Relaxed structures: amorphous Bi70Pb30 oxide

A learned potential made each cell by melting and quenching, and DFT then relaxed it at 0 K.

A cell of the glass, with its volume free (Bi30O58Pb13), relaxed in r2SCAN+rVV10:
101
Lattice="12.6141 0 0 0 12.6141 0 0 0 12.6141" pbc="T T T"
O 10.091 12.116 0.16
Pb 9.52 3.325 0.294
O 1.908 8.974 0.333
O 0.33 6.172 0.618
O 4.175 3.466 0.767
Bi 2 4.636 0.902
Pb 12.228 1.284 1.03
Bi 10.768 6.725 0.96
O 6.814 3.665 1.23
Bi 10.451 10.167 1.225
O 8.252 7.335 1.253
O 2.579 1.171 1.448
O 5.476 0.832 1.455
O 8.37 10.14 1.514
O 3.08 6.398 1.57
O 10.229 1.756 2.042
O 10.312 4.818 1.97
Bi 8.802 0.277 2.404
Bi 3.189 11.856 2.4
O 0.21 2.888 2.508
Bi 5.605 2.56 2.621
Pb 1.64 8.033 2.677
O 10.673 11.488 2.921
O 2.457 4.323 3.24
Bi 8.062 8.4 3.206
O 10.135 8.776 3.165
Pb 4.232 5.61 3.25
O 1.311 12.083 3.333
O 7.57 2.011 3.381
Bi 8.385 4.607 3.406
Bi 1.977 2.296 3.713
Pb 11.839 4.487 3.744
O 2.986 9.76 3.733
O 4.021 0.059 4.183
O 8.605 6.578 4.301
Pb 6.09 11.849 4.396
O 3.095 7.011 4.492
O 0.079 9.439 4.503
O 9.15 0.262 4.577
O 9.869 3.515 4.57
Bi 11.296 1.122 4.685
Bi 10.726 10.253 4.75
Bi 4.563 8.68 5.028
Bi 1.451 10.936 5.111
O 0.35 2.734 5.202
O 7.145 4.085 5.232
Bi 8.095 2.091 5.506
O 12.107 11.895 5.591
O 3.2 2.682 5.728
O 8.083 8.922 5.69
O 6.128 1.005 5.761
O 5.838 6.683 5.853
O 5.391 10.563 6.12
Bi 5.173 4.597 6.412
Bi 7.848 6.922 6.448
Bi 4.11 1.002 6.578
Bi 2.063 6.756 6.621
O 10.688 1.385 6.706
O 3.241 8.578 6.678
Pb 1.266 3.12 7.14
Pb 7.248 10.216 7.327
O 3.585 5.689 7.562
O 1.506 0.97 7.653
O 4.704 2.581 8.037
O 6.836 8.212 8.11
O 6.473 4.801 8.188
Bi 12.042 0.223 8.335
Bi 9.856 2.564 8.392
O 1.481 7.674 8.504
Bi 2.339 9.559 8.681
O 11.968 2.409 8.785
Bi 6.459 3.007 9.283
Pb 5.294 7.174 9.307
O 9.952 0.773 9.52
Pb 2.706 0.509 9.665
O 10.167 4.23 9.744
Bi 3.038 4.162 9.909
Pb 10.844 8.777 9.94
O 3.851 8.996 10.051
O 0.641 0.05 10.207
O 11.045 10.953 10.24
Bi 8.698 5.866 10.265
O 0.84 9.575 10.276
Pb 12.241 3.996 10.533
O 4.985 3.574 10.708
O 2.339 2.392 10.893
Bi 9.234 11.77 10.886
O 7.453 4.288 10.959
O 6.938 7.036 11.154
O 9.07 9.382 11.365
O 2.887 5.416 11.567
Bi 1.122 7.507 11.571
Bi 0.525 11.14 11.67
O 2.677 11.604 11.711
O 9.966 5.69 11.938
O 11.703 8.184 11.855
O 11.627 2.893 12.233
Pb 3.85 9.797 12.166
Bi 5.763 4.856 12.403
Bi 3.978 1.496 12.529
Bi 7.387 8.724 12.474

A cell of the glass, with its volume free (Bi30O58Pb13), relaxed in r2SCAN+rVV10:
101
Lattice="12.727 0 0 0 12.727 0 0 0 12.727" pbc="T T T"
O 9.202 10.193 0.099
Pb 5.134 8.889 0.17
Bi 10.55 12.192 0.359
Bi 2.915 0.029 0.511
Bi 6.558 12.279 0.478
O 7.198 7.827 0.646
O 9.991 6.77 0.772
Pb 3.037 3.492 1.179
O 0.301 0.537 1.359
Bi 0.31 9.346 1.397
Pb 12.083 2.62 1.499
O 6.293 10.477 1.507
O 5.146 0.698 1.602
O 8.416 12.445 1.672
O 2.337 11.245 1.764
Pb 8.286 9.379 1.89
O 12.45 7.127 2.019
O 4.899 3.83 2.258
O 10.076 2.316 2.431
O 1.508 4.491 2.616
Pb 4.509 6.325 2.62
O 2.457 7.736 2.562
O 11.226 9.613 2.573
O 2.819 1.958 2.84
O 7.408 2.373 2.935
Pb 8.922 4.163 2.931
Bi 10.557 7.317 3.196
Bi 5.315 1.976 3.298
Bi 1.06 12.694 3.279
Bi 8.75 0.808 3.393
Pb 3.077 9.631 3.546
O 0.112 2.136 3.643
O 11.068 5.225 3.736
Bi 1.167 6.438 3.698
O 0.891 10.266 3.705
O 5.798 7.532 4.021
O 11.776 12.392 4.139
Bi 1.802 3.192 4.345
O 6.658 12.711 4.287
O 3.304 5.616 4.393
Bi 6.082 10.706 4.456
Bi 11.752 10.203 4.711
O 11.909 7.836 4.88
O 8.804 7.264 5.009
O 9.082 3.803 5.179
Bi 6.922 6.355 5.308
Bi 11.562 1.506 5.484
O 2.943 8.439 5.654
O 4.473 11.235 5.814
O 12.483 3.695 5.87
Bi 10.746 4.965 5.86
O 7.676 10.537 5.882
O 0.883 1.154 6.073
Pb 3.509 6.448 6.407
O 1.261 6.194 6.516
O 0.443 9.769 6.527
Bi 4.313 0.487 6.573
Pb 8.284 12.589 6.551
Pb 8.756 8.77 6.687
O 6.854 7.625 6.976
Bi 12.638 7.736 7.106
Bi 2.625 9.788 7.223
O 11.252 0.032 7.296
O 6.253 0.493 7.445
O 10.242 3.093 7.537
Bi 8.167 3.413 7.598
Pb 1.005 3.976 7.745
Bi 0.646 12.688 7.864
O 3.228 12.689 8.213
O 1.504 8.37 8.519
O 4.102 8.616 8.646
O 12.111 5.067 8.736
O 8.571 11.928 8.7
O 8.886 4.938 8.918
O 0.314 1.797 9
O 8.206 2.011 9.209
Bi 10.272 0.518 9.394
Pb 10.031 7.116 9.356
Bi 6.16 8.24 9.434
Pb 6.806 0.374 9.587
Bi 10.654 3.888 9.679
O 12.225 12.146 10.031
Bi 2.916 7.485 10.074
O 10.663 9.428 10.078
Bi 3.796 10.992 10.416
O 5.03 7.013 10.682
O 8.306 7.657 10.7
Bi 12.654 9.945 10.698
Bi 8.764 10.154 10.766
O 5.855 9.835 10.9
O 10.456 5.732 11.036
Bi 0.507 1.039 11.082
O 2.788 9.248 11.189
O 9.437 12.203 11.196
O 2.019 12.023 11.317
O 11.288 1.318 11.925
O 12.595 8.073 12.074
Bi 8.235 6.317 12.337
O 4.477 11.564 12.369
O 12.135 10.754 12.576
Bi 11.908 6.213 12.718

A cell of the glass, with its volume free (Bi30O58Pb13), relaxed in r2SCAN+rVV10:
101
Lattice="12.9321 0 0 0 12.9321 0 0 0 12.9321" pbc="T T T"
O 8.393 6.729 0.074
Bi 10.463 7.858 0.126
O 2.295 10.004 0.095
O 10.464 11.931 0.079
O 12.137 9.417 0.28
O 12.656 3.79 0.77
Pb 1.433 2.02 1.138
Bi 12.338 11.548 1.058
Bi 10.745 2.99 1.241
O 1.919 12.732 1.168
O 12.243 1.253 1.556
O 1.539 7.757 1.677
O 9.578 8.42 1.917
O 6.2 8.07 1.977
Pb 3.734 6.865 2.114
Bi 9.095 12.536 2.202
Bi 8.039 7.029 2.356
Pb 1.869 9.805 2.589
O 10.425 4.517 2.66
O 10.852 11.672 2.924
O 3.767 8.83 3.172
O 9.938 1.286 3.332
Pb 12.151 0.554 3.748
Bi 5.96 9.414 3.661
Bi 1.158 4.77 3.82
O 8.091 11.755 3.893
O 7.92 8.458 4.024
O 2.83 6.215 4.077
O 12.261 3.206 4.464
Bi 10.651 4.614 4.8
O 1.316 8.844 4.823
Bi 9.343 10.045 4.793
O 12.793 5.969 4.932
O 6.822 1.821 5.084
Bi 12.178 8.083 5.063
O 5.46 7.994 5.156
Bi 9.1 1.107 5.374
O 1.968 3.676 5.445
O 9.138 3.235 5.508
Bi 3.237 7.735 5.491
O 5.178 4.568 5.805
O 12.423 10.714 5.831
Bi 1.592 10.94 5.77
Bi 5.716 0.322 5.966
O 10.105 8.204 6.097
O 7.59 9.906 6.117
O 11.255 0.991 6.177
Pb 7.356 7.613 6.409
Bi 12.917 2.47 6.484
Pb 6.932 3.516 6.628
O 9.809 11.371 6.726
O 0.97 12.778 6.789
Bi 3.508 4.087 6.89
O 2.893 6.135 7.032
O 12.603 7.735 7.114
O 11.751 4.084 7.223
O 7.353 12.911 7.214
O 5.07 1.76 7.355
Bi 11.78 12.016 7.431
O 2.19 10.07 7.609
Bi 8.095 11.053 7.927
Bi 0.454 6.029 8.098
Bi 2.552 0.29 8.349
Pb 10.64 8.234 8.297
O 6.617 8.412 8.486
O 1.089 1.809 8.749
O 12.036 10.058 8.753
Pb 5.103 10.396 8.932
Pb 3.753 7.257 8.956
Pb 10.658 4.21 9.257
O 11.583 6.238 9.274
O 1.47 7.491 9.348
Bi 1.147 9.763 9.433
Pb 5.749 1.631 9.551
O 1.394 12.157 9.719
O 3.784 5.225 9.855
O 5.908 12.409 9.872
O 3.613 1.491 9.995
O 8.384 5.693 10.168
O 9.006 11.738 10.179
Bi 2.068 3.116 10.316
Bi 7.54 7.914 10.375
O 3.662 9.676 10.447
O 12.7 3.711 10.453
Pb 12.641 0.75 10.552
O 6.43 9.897 10.873
Bi 10.677 10.84 11.153
O 5.654 7.25 11.274
Pb 7.254 11.853 11.536
O 1.393 1.595 11.775
O 9.459 9.216 11.799
Bi 4.066 5.455 11.899
Bi 8.34 4.857 12.031
O 0.217 11.883 11.953
Bi 12.731 5.077 12.056
O 10.41 4.478 12.242
O 2.038 4.638 12.194
O 3.225 7.364 12.242
Bi 4.736 9.024 12.168
Bi 2.343 12.107 12.155
Bi 1.14 8.29 12.601

A cell of the glass, with its volume free (Bi30O57Pb12), relaxed in r2SCAN+rVV10:
99
Lattice="12.384 0 0 0 12.384 0 0 0 12.384" pbc="T T T"
Bi 10.006 12.084 0.349
O 1.33 6.699 0.359
O 5.594 9.639 0.379
O 7.994 8.18 0.719
O 8.605 1.251 1.242
O 4.421 3.623 1.245
O 7.425 3.695 1.247
O 6.141 6.241 1.327
O 10.195 4.272 1.483
Pb 9.98 9.051 1.593
O 8.793 10.903 1.671
Bi 2.845 6.293 1.775
O 3.675 8.266 1.793
Bi 0.578 2.012 1.957
Pb 6.009 8.435 2.216
Bi 5.933 4.453 2.479
O 10.995 1.543 2.652
Bi 9.194 2.886 2.68
O 11.659 10.755 2.696
O 0.676 3.831 2.988
Pb 11.728 5.818 3.073
O 1.452 6.975 3.316
Bi 7.182 11.757 3.452
Bi 0.668 9.391 3.617
O 0.927 0.871 3.916
O 7.028 1.37 4.334
Bi 11.493 12.267 4.281
O 10.194 4.228 4.386
Bi 3.292 3.208 4.475
O 5.522 10.729 4.472
O 7.409 5.582 4.659
O 11.724 8.158 4.651
Pb 3.344 11.388 4.692
Pb 9.239 8.034 4.765
O 3.365 5.356 4.963
O 8.271 10.928 5.04
O 4.05 1.043 5.054
Bi 12.148 3.221 5.284
O 0.094 5.392 5.29
Bi 1.769 6.602 5.501
O 0.318 10.586 5.453
O 5.104 3.455 5.701
Bi 5.854 6.464 5.891
O 7.137 8.213 5.857
Bi 5.843 1.523 6.05
Bi 8.827 4.529 5.955
O 1.991 3.12 6.14
O 9.556 6.454 6.462
O 11.491 1.193 6.608
O 9.904 9.106 6.628
Bi 6.205 10.035 6.557
O 3.891 10.941 6.858
Bi 9.537 11.385 6.896
O 10.845 3.781 7.076
Bi 11.983 9.079 7.052
Pb 1.343 0.428 7.376
O 4.981 8.401 7.486
O 1.558 5.583 7.738
O 8.55 0.84 7.773
O 6.648 5.889 7.812
Bi 3.026 4.048 7.884
Bi 8.741 7.524 8.245
O 11.647 10.823 8.194
Bi 3.189 9.588 8.305
O 8.103 10.495 8.259
Bi 10.622 1.98 8.403
Bi 11.701 5.469 8.352
O 2.388 2.183 8.634
O 10.747 7.99 8.971
Pb 7.689 4.062 9.152
O 9.292 5.572 9.222
O 2.143 11.396 9.25
O 0.022 0.97 9.262
Pb 7.262 12.279 9.261
Pb 5.356 6.942 9.439
O 11.979 3.592 9.521
O 4.531 10.068 9.893
O 2.419 4.404 10.218
Pb 0.119 11.103 10.31
Bi 1.148 2.424 10.453
O 12.28 6.017 10.484
O 7.199 7.545 10.532
O 0.671 8.82 10.51
Pb 3.783 12.151 10.583
Bi 1.984 6.555 10.685
O 6.337 4.912 10.814
Bi 11.268 7.928 11.028
O 8.901 3.165 11.083
O 8.546 0.203 11.162
Bi 4.404 4.021 11.522
Pb 7.484 9.683 11.466
Bi 10.712 4.2 11.786
O 3.874 5.981 11.923
O 10.214 9.954 11.897
Bi 7.459 1.98 12.064
Bi 3.628 9.188 12.121
Bi 7.712 6.164 12.196
O 11.93 2.565 12.252
O 2.941 11.128 12.324

A cell of the glass, with its volume free (Bi30O58Pb13), relaxed in r2SCAN+rVV10:
101
Lattice="12.5484 0 0 0 12.5484 0 0 0 12.5484" pbc="T T T"
Pb 5.448 11.917 0.083
O 9.185 2.078 0.158
O 3.673 9.318 0.292
Pb 3.564 5.118 0.383
O 2.277 12.342 0.357
Bi 6.783 3.014 0.51
Bi 8.62 6.544 0.619
Bi 0.158 7.979 0.555
O 11.651 0.047 0.776
Bi 5.297 8.12 0.977
O 6.662 9.72 1.079
O 0.603 10.047 1.135
O 6.15 1.046 1.45
O 4.978 3.652 1.532
O 9.977 5.221 1.46
O 2.011 4.226 1.653
O 8.955 11.949 1.691
Bi 2.491 10.844 1.851
Pb 9.981 3.063 1.986
O 7.806 3.29 2.352
O 7.733 6.807 2.544
Pb 3.872 2.024 2.64
O 0.888 7.554 2.618
Bi 11.549 11.323 2.745
Pb 8.016 10.181 2.757
O 1.015 12.016 3.025
O 4.585 7.972 3.091
O 10.412 7.786 3.179
Bi 7.318 0.92 3.365
Bi 0.488 1.783 3.367
Bi 1.868 5.085 3.641
O 6.478 11.497 3.742
Bi 9.304 6.073 3.775
O 11.36 0.615 3.972
Pb 5.803 4.412 3.977
O 5.583 2.002 4.079
O 3.554 3.871 4.121
Bi 12.181 7.865 4.299
O 3.188 11.106 4.346
O 0.374 3.764 4.385
Bi 3.005 8.537 4.375
O 12.388 9.898 4.385
Bi 6.476 8.181 4.878
O 1.77 1.225 5.005
O 2.701 6.746 5.526
O 8.406 7.125 5.464
Bi 1.414 11.698 5.467
O 7.721 1.619 5.701
O 5.716 6.47 5.831
O 4.509 9.113 5.82
Bi 4.901 11.257 5.763
Bi 9.861 1.879 5.993
O 9.661 4.069 6.083
O 5.708 3.971 6.372
Bi 5.78 1.911 6.563
O 6.928 9.453 6.591
O 12.064 2.67 6.822
Bi 1.87 2.544 6.889
Bi 4.034 5.667 6.873
O 3.053 11.623 6.893
Bi 11.485 4.799 6.969
Bi 7.876 5.543 7.146
Pb 9.032 8.791 7.606
O 9.874 6.388 7.783
O 1.089 0.859 7.921
O 9.741 1.463 8.043
O 3.689 1.837 8.247
O 5.303 11.47 8.318
O 7.356 7.378 8.376
Bi 5.756 8.899 8.357
O 4.495 6.858 8.537
O 6.65 2.204 8.58
O 0.999 3.689 8.714
O 10.744 4.069 8.856
Bi 12.012 2.028 8.965
Pb 3.094 12.32 8.978
Pb 12.088 8.816 9.193
O 7.624 9.997 9.239
O 8.036 4.91 9.35
O 12.268 6.564 9.262
Bi 6.931 12.34 9.34
Pb 8.66 2.748 9.619
Pb 4.819 2.703 9.926
Bi 10.215 5.981 9.89
O 10.03 8.36 9.981
Bi 1.377 5.286 10.081
Pb 6.189 6.013 10.285
O 5.378 0.676 10.639
Pb 2.794 8.52 10.941
O 0.592 1.455 11.098
O 0.61 9.121 11.093
O 6.417 8.162 11.159
Bi 8.125 9.443 11.212
O 12.38 4.587 11.326
O 2.483 3.718 11.529
O 7.408 11.582 11.475
Bi 0.536 11.977 11.813
O 1.86 6.98 12.303
Bi 9.58 0.055 12.39
Bi 0.714 3.081 12.536
O 7.18 5.25 12.459
